Relaxed surfaces of MoTiNb2O10 (P21)

Miller indices refer to the conventional cell with roughly a = 7.6 Å, b = 12.8 Å, c = 4.0 Å, beta = 90.1°. A slab's termination, or an adsorbate's site, needn't be the most stable one. Unless it was free, the lattice is the bulk crystal's, which may come from another functional.

A (001) slab (6 Mo, 12 Nb, 60 O and 6 Ti atoms), relaxed in r2SCAN+rVV10:
84
Lattice="7.5871 0 0 0 12.7935 0 0 0 26.8403" pbc="T T F"
O 4.807 1.141 7.265
O 0.878 1.247 7.298
O 4.745 5.296 7.295
O 0.937 5.025 7.494
Mo 0.924 1.28 8.96
Nb 4.757 1.281 8.953
Nb 4.748 5.107 8.979
Ti 0.94 5.115 9.097
O 4.758 3.187 9.205
O 2.781 0.74 9.265
O 0.94 3.008 9.332
O 2.859 5.762 9.341
O 6.624 5.79 9.348
O 2.83 9.58 9.26
O 0.948 11.844 9.336
O 6.697 0.741 9.373
O 0.892 7.414 9.396
O 4.797 7.461 9.383
O 6.653 9.497 9.359
O 4.732 11.858 9.366
Nb 2.84 7.723 9.813
Mo 6.646 7.763 9.813
Nb 2.841 11.431 9.782
Ti 6.641 11.493 9.849
O 0.973 1.15 11.324
O 4.711 1.189 11.281
O 4.74 5.236 11.295
O 0.946 5.12 11.406
O 2.84 7.825 11.547
O 6.643 7.791 11.508
O 2.829 11.39 11.525
O 6.651 11.385 11.502
Mo 0.944 1.321 13.013
Nb 4.748 1.284 13.024
Nb 4.748 5.081 13.041
Ti 0.937 5.134 13.072
O 0.923 3.076 13.214
O 4.77 3.188 13.198
O 2.785 0.922 13.373
O 6.7 0.875 13.358
O 2.86 5.622 13.374
O 6.624 5.628 13.363
O 0.887 7.272 13.482
O 4.801 7.318 13.468
O 0.962 12.025 13.477
O 4.726 12.019 13.466
O 6.664 9.473 13.626
O 2.816 9.585 13.642
Nb 2.838 7.681 13.816
Mo 6.643 7.717 13.827
Nb 2.838 11.478 13.799
Ti 6.65 11.531 13.768
O 0.943 1.394 15.332
O 4.746 1.429 15.293
O 0.936 4.989 15.339
O 4.758 4.993 15.316
O 6.64 11.517 15.434
O 6.614 7.547 15.516
O 2.847 11.633 15.546
O 2.876 7.586 15.559
Nb 4.746 1.326 17.027
Mo 0.941 1.366 17.027
Ti 0.946 5.097 16.991
Nb 4.745 5.035 17.058
O 6.694 1.017 17.445
O 2.789 1.064 17.457
O 0.933 3.1 17.482
O 6.639 5.447 17.504
O 2.854 5.461 17.474
O 0.89 7.138 17.468
O 6.647 9.404 17.508
O 0.963 12.187 17.493
O 4.727 12.159 17.499
O 4.756 3.183 17.581
O 4.806 7.136 17.576
O 2.829 9.584 17.635
Ti 6.647 11.512 17.743
Nb 2.829 7.678 17.887
Mo 6.662 7.676 17.88
Nb 2.838 11.503 17.862
O 6.65 11.422 19.346
O 6.709 7.643 19.542
O 2.841 11.692 19.546
O 2.78 7.538 19.575

A (001) slab (10 Mo, 20 Nb, 100 O and 10 Ti atoms), relaxed in r2SCAN+rVV10 with the first 48 atoms held:
140
Lattice="7.5871 0 0 0 12.7935 0 0 0 34.7594" pbc="T T F"
O 6.676 9.488 13.49
O 2.799 9.577 13.469
Nb 2.839 7.677 13.705
Mo 6.653 7.734 13.748
Nb 2.829 11.454 13.664
Ti 6.648 11.51 13.708
O 0.935 1.269 15.326
O 4.738 1.288 15.309
O 4.747 5.143 15.336
O 0.945 5.032 15.407
O 6.641 11.429 15.393
O 2.848 7.684 15.491
O 6.651 7.666 15.474
O 2.839 11.54 15.463
Mo 0.933 1.337 17.051
Nb 4.747 1.28 17.095
Ti 0.938 5.113 17.092
Nb 4.757 5.057 17.135
O 0.91 3.091 17.31
O 4.787 3.18 17.331
O 2.78 0.933 17.351
O 6.693 0.869 17.361
O 2.856 5.602 17.373
O 6.634 5.621 17.378
O 0.893 7.265 17.398
O 4.806 7.33 17.408
O 6.676 9.488 17.449
O 2.799 9.577 17.428
O 0.952 12.018 17.381
O 4.73 11.999 17.387
Nb 2.829 11.454 17.624
Nb 2.839 7.677 17.665
Mo 6.653 7.734 17.708
Ti 6.648 11.51 17.667
O 0.935 1.269 19.286
O 4.738 1.288 19.269
O 4.747 5.143 19.296
O 0.945 5.032 19.366
O 6.651 7.666 19.433
O 6.641 11.429 19.353
O 2.839 11.54 19.423
O 2.848 7.684 19.45
Mo 0.933 1.337 21.011
Nb 4.747 1.28 21.054
Ti 0.938 5.113 21.052
Nb 4.757 5.057 21.095
O 0.91 3.091 21.27
O 4.787 3.18 21.291
O 4.81 1.193 7.31
O 0.868 1.27 7.321
O 4.75 5.235 7.358
O 0.936 5.004 7.533
Mo 0.919 1.284 8.984
Nb 4.755 1.282 9.003
Nb 4.752 5.083 9.047
Ti 0.939 5.092 9.137
O 2.833 9.57 9.201
O 2.775 0.736 9.273
O 4.757 3.177 9.294
O 6.65 9.485 9.328
O 0.945 11.832 9.292
O 4.729 11.853 9.333
O 6.698 0.735 9.393
O 0.938 3.007 9.368
O 2.857 5.745 9.37
O 6.629 5.774 9.38
O 0.894 7.409 9.362
O 4.799 7.45 9.354
Nb 2.836 11.422 9.72
Nb 2.843 7.711 9.762
Mo 6.649 7.75 9.783
Ti 6.64 11.487 9.812
O 4.712 1.202 11.331
O 0.961 1.175 11.352
O 4.751 5.225 11.37
O 0.939 5.083 11.46
O 2.844 7.808 11.497
O 6.647 7.772 11.477
O 2.821 11.392 11.463
O 6.651 11.382 11.461
Mo 0.936 1.316 13.05
Nb 4.747 1.277 13.087
Ti 0.935 5.113 13.131
Nb 4.758 5.063 13.132
O 0.915 3.067 13.286
O 4.78 3.18 13.293
O 6.698 0.846 13.371
O 2.778 0.894 13.367
O 2.856 5.634 13.384
O 6.634 5.649 13.399
O 0.89 7.283 13.421
O 4.809 7.354 13.429
O 0.956 11.988 13.407
O 4.722 11.979 13.403
O 6.696 0.886 21.339
O 2.777 0.957 21.331
O 2.864 5.582 21.356
O 6.63 5.591 21.352
O 0.888 7.243 21.389
O 4.808 7.291 21.393
O 0.952 12.046 21.361
O 4.73 12.031 21.375
O 6.671 9.463 21.474
O 2.806 9.576 21.467
Nb 2.828 11.46 21.628
Ti 6.651 11.51 21.628
Nb 2.839 7.674 21.672
Mo 6.65 7.713 21.709
O 0.939 1.375 23.283
O 4.743 1.411 23.262
O 0.935 4.985 23.298
O 4.765 4.996 23.297
O 6.647 11.48 23.299
O 2.874 7.598 23.428
O 6.625 7.571 23.407
O 2.835 11.621 23.389
Ti 0.946 5.09 24.947
Nb 4.743 1.314 24.997
Mo 0.937 1.354 24.977
Nb 4.75 5.025 25.04
O 6.692 1.012 25.397
O 2.787 1.053 25.406
O 0.936 3.088 25.432
O 2.857 5.456 25.426
O 0.888 7.132 25.367
O 6.648 9.404 25.392
O 4.729 12.142 25.39
O 0.957 12.171 25.38
O 6.641 5.435 25.468
O 4.811 7.133 25.486
O 2.829 9.573 25.466
O 4.753 3.173 25.558
Ti 6.647 11.489 25.623
Nb 2.834 11.48 25.712
Nb 2.831 7.679 25.757
Mo 6.667 7.681 25.776
O 6.65 11.401 27.226
O 2.776 7.59 27.45
O 6.718 7.666 27.438
O 2.836 11.631 27.401
